Relaxed structures: Fd-3m Gd2Ti2O7(100) on Fm-3m SrO(100)

1 cell of Gd2Ti2O7(100) on 4 of SrO(100), with [01-1] along [011]; the film is strained by +1.6% and +1.6% in the plane and −1.0% along its normal. The learned potential PET-MAD placed the film on the substrate, for up to three pairs of terminations. DFT then relaxed up to 6 Å on each side of the interface, with the rest of the substrate held and the rest of the film rigid, and the same atoms of each slab alone.

The strained slab of Fd-3m Gd2Ti2O7(100) alone (16 Gd, 56 O and 16 Ti atoms), relaxed in r2SCAN+rVV10:
88
Lattice="7.2816 0 0 0 7.2816 0 0 0 35.84" pbc="T T F"
O 3.005 5.806 6.915
O 7.175 5.889 7.173
Gd 5.073 5.573 7.882
Ti 1.52 5.801 7.929
O 1.498 0.081 9.032
O 0.78 4.242 9.01
O 5.287 0.035 9.165
O 3.142 5.315 9.354
O 5.432 4.195 9.818
Gd 3.391 0.186 10.236
Gd 7.053 0.442 10.419
Ti 7.256 4.127 10.538
Ti 3.702 4.262 10.685
O 3.969 2.486 11.544
O 6.94 2.499 11.492
O 1.842 4.096 11.472
O 6.959 5.693 11.589
O 1.721 0.455 11.71
O 3.962 5.71 11.757
O 5.507 0.452 12.347
Ti 5.43 2.193 12.897
Gd 1.855 2.276 12.895
Gd 1.768 5.95 12.952
Ti 5.486 5.919 13.058
O 5.484 4.112 13.723
O 4.003 1.966 14.203
O 6.982 1.951 14.189
O 1.843 4.113 14.197
O 3.992 6.271 14.191
O 6.958 6.26 14.205
O 1.845 0.47 14.669
Ti 0.024 0.471 15.449
Ti 3.666 0.471 15.45
Gd 0.022 4.112 15.45
Gd 3.663 4.113 15.451
O 5.486 0.471 16.229
O 3.34 1.95 16.711
O 0.36 1.968 16.697
O 5.483 4.113 16.704
O 0.352 6.274 16.71
O 3.322 6.261 16.697
O 1.842 4.113 17.178
Ti 1.842 2.292 17.956
Gd 5.484 2.293 17.958
Ti 1.844 5.934 17.958
Gd 5.487 5.933 17.956
O 1.843 0.471 18.737
O 5.484 0.472 19.211
O 0.351 2.631 19.204
O 3.318 2.62 19.219
O 0.362 5.607 19.217
O 3.341 5.592 19.203
O 5.486 4.111 19.683
Gd 0.022 0.472 20.465
Gd 3.663 0.471 20.464
Ti 0.025 4.111 20.464
Ti 3.664 4.112 20.463
O 1.845 4.112 21.243
O 1.842 0.472 21.718
O 3.993 2.633 21.724
O 6.963 2.62 21.711
O 4 5.609 21.711
O 6.981 5.591 21.725
O 5.483 0.472 22.192
Ti 5.483 2.25 22.812
Gd 1.846 2.314 22.917
Gd 1.837 5.944 23.044
Ti 5.481 5.808 23.063
O 5.48 4.088 23.619
O 1.839 4.07 24.139
O 3.991 2.042 24.156
O 6.974 2.044 24.156
O 3.978 6.129 24.42
O 6.989 6.13 24.423
O 1.842 0.431 24.521
Ti 3.722 0.658 25.309
Ti 7.245 0.658 25.308
Gd 0.029 4.006 25.491
Gd 3.649 4.002 25.488
O 5.483 0.541 26.127
O 0.549 1.71 26.599
O 3.14 1.72 26.597
O 5.479 3.783 26.62
O 1.839 4.199 26.851
Gd 5.474 2.183 27.973
Ti 1.838 2.68 27.977
O 0.244 2.635 28.855
O 3.425 2.635 28.864

The interface (16 Gd, 84 O, 28 Sr and 16 Ti atoms), relaxed in r2SCAN+rVV10:
144
Lattice="7.2816 0 0 0 7.2816 0 0 0 51.2" pbc="T T F"
Sr 0 0 6.529
Sr 3.64 0 6.529
Sr 0 3.641 6.529
Sr 3.64 3.641 6.529
O 1.819 1.816 6.599
O 5.46 1.816 6.599
O 1.819 5.457 6.599
O 5.46 5.457 6.599
O 3.639 0.001 9.08
O 7.28 0.001 9.08
Sr 1.821 1.822 9.079
Sr 5.462 1.822 9.079
O 3.639 3.642 9.08
O 7.28 3.642 9.08
Sr 1.821 5.463 9.079
Sr 5.462 5.463 9.079
Sr 0 0 11.66
Sr 3.641 0 11.66
O 1.82 1.82 11.66
O 5.461 1.82 11.66
Sr 0 3.641 11.66
Sr 3.641 3.641 11.66
O 1.82 5.461 11.66
O 5.461 5.461 11.66
O 0 0 14.235
O 3.641 0 14.235
Sr 1.82 1.82 14.235
Sr 5.461 1.82 14.235
O 0 3.641 14.235
O 3.641 3.641 14.235
Sr 1.82 5.461 14.235
Sr 5.461 5.461 14.235
Sr 0 0 16.809
Sr 3.641 0 16.809
O 1.82 1.82 16.809
O 5.461 1.82 16.809
Sr 0 3.641 16.809
Sr 3.641 3.641 16.809
O 1.82 5.461 16.809
O 5.461 5.461 16.809
Sr 1.8 1.801 19.309
Sr 5.484 1.81 19.328
O 0.017 3.642 19.372
O 3.623 3.675 19.406
Sr 1.782 5.476 19.416
O 3.639 7.244 19.423
O -0.001 7.281 19.373
Sr 5.496 5.464 19.457
O 1.823 1.807 21.7
O 5.447 1.853 21.769
Sr 3.653 0.169 21.92
Sr 3.616 3.447 21.886
Sr 0.025 3.5 21.936
O 5.789 5.407 21.98
Sr 7.259 0.175 22.144
O 1.393 5.482 22.188
O 3.56 5.447 23.14
Ti 1.919 5.511 24.023
Gd 5.395 5.226 24.219
O 1.474 7.178 24.575
O 0.5 4.349 24.672
O 5.567 7.229 24.946
O 3.249 2.432 25.003
O 3.248 5.311 25.48
O 5.549 3.674 25.843
Gd 3.574 0.431 25.955
Ti 3.611 3.606 26.337
Ti 0.037 3.78 26.449
Gd 7.193 0.119 26.453
O 1.851 3.647 27.244
O 7.054 2.148 27.43
O 7.096 5.31 27.423
O 1.936 0.078 27.477
O 4.033 2.129 27.567
O 4.136 4.986 27.766
O 5.566 0.07 28.12
Gd 2.06 5.511 28.745
Ti 5.489 5.542 28.844
Gd 1.957 1.831 28.851
Ti 5.532 1.882 28.858
O 5.588 3.694 29.603
O 4.107 1.548 30.083
O 7.086 1.533 30.069
O 1.948 3.695 30.077
O 7.063 5.842 30.085
O 4.096 5.853 30.07
O 1.949 0.052 30.549
Ti 0.128 0.053 31.329
Ti 3.77 0.053 31.33
Gd 0.126 3.694 31.33
Gd 3.767 3.695 31.331
O 5.59 0.053 32.109
O 0.464 1.55 32.577
O 3.445 1.532 32.591
O 5.588 3.695 32.584
O 3.427 5.843 32.577
O 0.457 5.856 32.59
O 1.947 3.695 33.059
Ti 1.946 1.874 33.836
Gd 5.588 1.875 33.838
Ti 1.949 5.516 33.838
Gd 5.591 5.515 33.836
O 1.947 0.053 34.617
O 5.588 0.054 35.091
O 0.455 2.212 35.084
O 3.422 2.201 35.099
O 0.466 5.189 35.097
O 3.445 5.174 35.083
O 5.59 3.693 35.563
Gd 0.126 0.054 36.344
Gd 3.767 0.053 36.344
Ti 0.13 3.693 36.344
Ti 3.769 3.694 36.343
O 1.949 3.694 37.123
O 1.947 0.054 37.597
O 4.098 2.215 37.604
O 7.067 2.202 37.591
O 4.105 5.191 37.591
O 7.085 5.173 37.605
O 5.588 0.054 38.072
Ti 5.722 1.828 38.827
Ti 5.624 5.438 38.825
Gd 1.954 5.459 38.799
Gd 1.915 1.88 38.892
O 5.585 3.704 39.501
O 7.125 1.369 39.892
O 2.033 3.718 40.132
O 7.198 5.731 40.08
O 4.152 1.656 40.26
O 2.123 0.037 40.409
O 4.228 5.783 40.352
Ti 0.354 7.165 41.226
Ti 3.954 0.172 41.285
Gd 4.037 3.718 41.267
Gd 0.422 4.061 41.697
O 5.74 0.085 41.892
O 0.645 1.654 42.227
O 0.794 6.052 42.529
O 5.753 3.386 42.6
O 2.381 3.519 42.916
O 3.538 0.881 43.026
Gd 6.092 1.517 43.496
Ti 1.937 1.869 43.493
O 0.673 1.747 44.745

The strained slab of Fd-3m Gd2Ti2O7(100) alone (16 Gd, 56 O and 16 Ti atoms), relaxed in r2SCAN+rVV10:
88
Lattice="7.2816 0 0 0 7.2816 0 0 0 35.84" pbc="T T F"
O 3.215 5.359 6.956
Gd 5.115 5.115 8.168
Ti 1.987 5.511 8.232
O 0.408 4.532 8.743
O 1.572 7.181 8.78
O 5.462 7.005 9.073
O 3.18 2.459 9.179
O 3.288 5.301 9.488
O 5.484 3.744 9.863
Gd 3.524 0.43 10.014
Gd 7.168 0.075 10.447
Ti 3.59 3.55 10.515
Ti 7.264 3.826 10.476
O 1.81 3.69 11.32
O 6.99 2.158 11.423
O 7.054 5.303 11.516
O 1.896 0.082 11.575
O 4.013 2.115 11.667
O 4.092 5.04 11.832
O 5.602 0.078 12.245
Gd 1.949 1.832 12.934
Ti 5.572 1.824 12.931
Gd 2.014 5.54 12.856
Ti 5.478 5.498 12.931
O 5.595 3.706 13.686
O 7.094 1.544 14.152
O 4.115 1.56 14.166
O 1.955 3.707 14.16
O 4.104 5.865 14.153
O 7.07 5.854 14.168
O 1.957 0.063 14.632
Ti 0.136 0.065 15.412
Ti 3.778 0.064 15.413
Gd 0.134 3.705 15.413
Gd 3.775 3.707 15.413
O 5.598 0.065 16.192
O 3.452 1.543 16.674
O 0.471 1.561 16.66
O 5.595 3.706 16.666
O 0.464 5.867 16.673
O 3.434 5.854 16.66
O 1.954 3.706 17.141
Ti 1.954 1.885 17.919
Gd 5.595 1.886 17.921
Ti 1.956 5.527 17.921
Gd 5.599 5.527 17.919
O 1.955 0.065 18.7
O 5.596 0.066 19.174
O 0.463 2.224 19.167
O 3.43 2.213 19.181
O 0.474 5.2 19.179
O 3.453 5.185 19.166
O 5.597 3.704 19.646
Gd 0.134 0.066 20.427
Gd 3.775 0.065 20.427
Ti 0.137 3.705 20.427
Ti 3.776 3.706 20.426
O 1.957 3.705 21.206
O 1.954 0.066 21.68
O 4.105 2.227 21.687
O 7.075 2.213 21.674
O 4.112 5.202 21.673
O 7.093 5.184 21.688
O 5.595 0.065 22.155
Ti 5.73 1.839 22.91
Ti 5.631 5.449 22.908
Gd 1.961 5.471 22.881
Gd 1.922 1.891 22.974
O 5.592 3.715 23.583
O 7.133 1.38 23.975
O 2.04 3.729 24.214
O 7.206 5.742 24.162
O 4.159 1.668 24.343
O 4.236 5.794 24.435
O 2.131 0.048 24.491
Gd 4.045 3.73 25.349
Ti 0.362 7.177 25.309
Ti 3.962 0.183 25.367
Gd 0.429 4.073 25.78
O 5.747 0.096 25.975
O 0.653 1.666 26.309
O 0.802 6.063 26.612
O 5.761 3.397 26.683
O 2.388 3.53 26.999
O 3.546 0.892 27.108
Gd 6.1 1.529 27.579
Ti 1.944 1.881 27.575
O 0.68 1.759 28.828
